Relaxed structures: P63mc GaN(10-10) on Fm-3m HfO2(111)

2 cells of GaN(10-10) on 3 of HfO2(111), with [1-213] along [1-21]; the film is strained by +3.1% and −3.1% in the plane and +0.4% along its normal. The learned potential PET-MAD placed the film on the substrate, for up to three pairs of terminations. DFT then relaxed up to 6 Å on each side of the interface, with the rest of the substrate held and the rest of the film rigid, and the same atoms of each slab alone.

The interface (28 Ga, 21 Hf, 28 N and 42 O atoms), relaxed in r2SCAN+rVV10:
119
Lattice="0 6.1702 0 -5.3435 -3.0851 0 0 0 53.76" pbc="T T F"
O -5.342 -1.029 7.426
O -3.56 2.056 7.426
O -1.779 5.141 7.426
Hf -3.565 -0.006 8.225
Hf -1.784 3.079 8.225
Hf -0.003 6.164 8.225
O -5.343 1.027 8.957
O -1.78 1.027 8.957
O -3.561 4.112 8.957
O -3.562 -0.002 10.359
O -1.781 3.083 10.359
O 0 6.168 10.359
Hf -3.568 -2.059 11.101
Hf -1.787 1.026 11.101
Hf -0.006 4.111 11.101
O -3.563 2.055 11.829
O 0 2.055 11.829
O -1.782 5.14 11.829
O -3.562 -2.057 13.296
O -1.781 1.028 13.296
O 0 4.114 13.296
Hf -1.781 -1.028 14.023
Hf -3.562 2.057 14.023
Hf 0 2.057 14.023
O -3.562 0 14.75
O 0 0 14.75
O -1.781 3.085 14.75
O -1.781 -1.028 16.205
O -3.562 2.057 16.205
O 0 2.057 16.205
Hf -3.562 0 16.932
Hf 0 0 16.932
Hf -1.781 3.085 16.932
O -3.562 -2.057 17.659
O -1.781 1.028 17.659
O 0 4.114 17.659
O -3.562 0 19.113
O 0 0 19.113
O -1.781 3.085 19.113
Hf -3.562 -2.057 19.841
Hf -1.781 1.028 19.841
Hf 0 4.114 19.841
O -1.781 -1.028 20.568
O -3.562 2.057 20.568
O 0 2.057 20.568
O -1.711 1.005 21.929
O -3.503 -2.003 22.096
O -0.114 4.05 22.109
Hf -3.673 2.112 22.678
Hf -1.761 -0.891 22.758
Hf -0.051 2.024 22.875
O -3.439 0.215 23.521
O -5.312 3.095 23.524
O -1.971 2.58 23.694
O -2.064 4.764 24.813
O -5.238 -0.522 24.937
Hf -3.34 -0.047 25.601
Hf -1.725 2.913 25.717
O -3.691 2.054 25.8
O -1.475 0.82 26.189
Hf -5.221 2.925 26.816
O -3.825 -1.466 26.991
O -0.768 4.138 27.147
N -2.281 1.85 28.819
Ga -3.994 -1.269 28.9
N -5.026 3.238 28.851
Ga -1.289 3.458 28.921
N -4.911 0.188 29.749
Ga -1.377 0.442 29.728
Ga -3.931 1.908 29.738
N -2.295 -1.307 29.763
Ga -5.305 -0.401 31.589
N -0.963 0.985 31.57
N -3.639 2.529 31.575
Ga -2.643 4.234 31.593
N -3.623 -0.556 32.524
Ga -2.641 1.163 32.512
Ga -5.317 2.701 32.505
N -0.952 4.066 32.511
Ga -3.976 -1.16 34.338
N -2.294 1.757 34.326
N -4.966 3.299 34.326
Ga -1.305 3.468 34.338
N -4.965 0.213 35.284
Ga -1.305 0.383 35.272
Ga -3.977 1.926 35.272
N -2.293 4.841 35.284
Ga -5.312 -0.389 37.104
N -0.958 0.985 37.093
N -3.63 2.528 37.093
Ga -2.64 4.239 37.104
Ga -2.641 1.155 38.039
Ga -5.313 2.697 38.039
N -3.629 -0.558 38.051
N -0.957 4.07 38.051
Ga -3.976 -1.16 39.87
N -2.294 1.757 39.859
N -4.966 3.299 39.859
Ga -1.305 3.468 39.87
N -4.965 0.213 40.817
Ga -1.305 0.383 40.805
Ga -3.977 1.926 40.805
N -2.293 4.841 40.817
Ga -5.303 -0.375 42.648
N -0.952 0.991 42.628
N -3.624 2.534 42.628
Ga -2.632 4.253 42.648
Ga -2.65 1.136 43.519
Ga -5.322 2.679 43.519
N -3.63 -0.562 43.582
N -0.959 4.065 43.582
N -4.95 -2.853 45.413
N -2.278 1.774 45.413
Ga -3.965 -1.143 45.492
Ga -1.293 3.484 45.492
Ga -1.391 0.225 46.038
Ga -4.062 1.767 46.038
N -4.959 0.22 46.314
N -2.287 4.847 46.314

The strained slab of P63mc GaN(10-10) alone (28 Ga and 28 N atoms), relaxed in r2SCAN+rVV10:
56
Lattice="0 6.1702 0 -5.3435 -3.0851 0 0 0 30.72" pbc="T T F"
N -2.283 1.762 6.624
N -4.955 3.305 6.624
Ga -4.06 -1.315 6.886
Ga -1.388 3.312 6.886
Ga -1.289 0.399 7.436
Ga -3.961 1.941 7.436
N -2.276 -1.31 7.519
N -4.947 0.232 7.519
Ga -5.318 -0.408 9.407
N -0.955 0.979 9.355
N -3.627 2.521 9.355
Ga -2.646 4.219 9.407
N -3.621 -0.555 10.304
Ga -2.628 1.166 10.281
Ga -5.3 2.708 10.281
N -0.95 4.073 10.304
Ga -3.973 -1.163 12.126
N -2.291 1.754 12.114
N -4.963 3.296 12.114
Ga -1.301 3.465 12.126
N -4.961 0.211 13.072
Ga -1.302 0.381 13.061
Ga -3.974 1.923 13.061
N -2.29 4.838 13.072
Ga -5.309 -0.392 14.892
N -0.955 0.983 14.881
N -3.627 2.525 14.881
Ga -2.637 4.236 14.892
N -3.626 -0.561 15.839
Ga -2.638 1.152 15.827
Ga -5.309 2.694 15.827
N -0.954 4.067 15.839
N -2.291 1.754 17.647
N -4.963 3.296 17.647
Ga -3.973 -1.163 17.659
Ga -1.301 3.465 17.659
N -4.961 0.211 18.605
Ga -1.302 0.381 18.593
Ga -3.974 1.923 18.593
N -2.29 4.838 18.605
Ga -5.3 -0.378 20.436
N -0.949 0.988 20.416
N -3.621 2.531 20.416
Ga -2.628 4.25 20.436
Ga -2.647 1.133 21.307
Ga -5.318 2.676 21.307
N -3.627 -0.565 21.37
N -0.955 4.062 21.37
N -2.274 1.771 23.201
N -4.946 3.314 23.201
Ga -3.961 -1.146 23.28
Ga -1.289 3.481 23.28
Ga -1.387 0.222 23.826
Ga -4.059 1.764 23.826
N -4.956 0.217 24.102
N -2.284 4.845 24.102
